Relaxed point defects in NaCu5V2O12 (Pn-3)

Each is one defect in a periodic cell, named by the atoms that it adds and removes. Nearby atoms may have rearranged, and its site needn't be the most stable one. Unless it was free, the lattice is the bulk crystal's, which may come from another functional.

One O vacancy (Cu20Na4O47V8, net moment 6 μB), relaxed in r2SCAN:
79
Lattice="-7.235 -7.235 0 0 7.235 7.235 -7.235 0 -7.235" pbc="T T T"
Na -12.699 -5.407 -5.49
Cu -9.07 -1.737 -5.44
O -6.724 -0.413 -5.369
O -11.463 -3.273 -5.257
O -7.771 1.813 -4.206
O -10.428 -5.357 -4.107
O -9.007 -3.032 -4.007
O -9.009 -0.467 -4.028
V -10.592 -3.586 -3.654
V -7.216 0.01 -3.69
Cu -10.856 -0.015 -3.596
Cu -3.689 0.032 -3.592
Cu -7.169 -3.636 -3.516
O -5.681 0.857 -3.229
O -11.353 -2.078 -3.016
O -6.749 -1.638 -3.049
O -10.523 -4.182 -1.894
O -7.548 2.981 -1.855
Cu -9.12 -5.465 -1.794
Cu -12.702 -1.869 -1.783
Cu -5.415 -1.807 -1.799
Na -9.041 -1.706 -1.754
O -3.113 0.346 -1.761
O -7.82 0.388 -1.803
Cu -8.983 1.775 -1.83
O -7.865 -4.052 -1.723
O -10.327 0.495 -1.739
Cu -5.793 1.925 -1.704
O -6.832 5.367 -0.55
O -5.532 -4.218 -0.459
O -6.773 -1.919 -0.54
O -4.088 -1.823 -0.53
O -11.343 -1.739 -0.53
O -12.628 0.51 -0.465
O -5.345 0.482 -0.401
O -5.536 3.12 -0.337
V -3.678 0.022 -0.064
V -7.259 -3.615 -0.036
V -10.874 0.041 0.04
Cu -7.233 -0.024 0.029
Cu -0.04 -0.003 -0.029
Cu -3.666 3.634 0.003
V -7.25 3.644 0.22
O -9.022 -3.077 0.435
O -9.124 -0.542 0.44
O -1.881 -0.507 0.419
O -8.985 4.16 0.431
O -7.723 -5.381 0.526
O -3.21 1.73 0.521
O -10.446 1.765 0.519
O -7.69 1.897 0.533
O -6.726 -3.181 1.755
Cu -9.064 -1.799 1.776
O -4.1 -0.575 1.783
O -11.387 -0.368 1.755
Na -5.403 1.744 1.849
Cu -9.066 1.772 1.806
Cu -1.848 1.807 1.768
O -6.713 4.072 1.821
Cu -5.412 5.464 1.839
Cu -5.422 -1.852 1.852
O -6.638 -0.479 1.854
O -4.182 4.064 1.876
O -3.205 1.929 3.011
O -8.916 -0.562 3.136
O -7.644 1.689 3.061
O -1.968 4.245 3.159
V -7.281 0.03 3.631
V -3.579 3.604 3.577
Cu -0.055 3.611 3.57
O -6.748 -1.858 4.147
O -5.451 0.482 4.081
O -5.373 3.066 4.127
O -4.13 5.427 4.149
O -7.776 0.421 5.332
O -2.963 3.182 5.31
Cu -5.421 1.763 5.422
Na -1.807 5.403 5.442
Cu -3.636 3.587 7.197
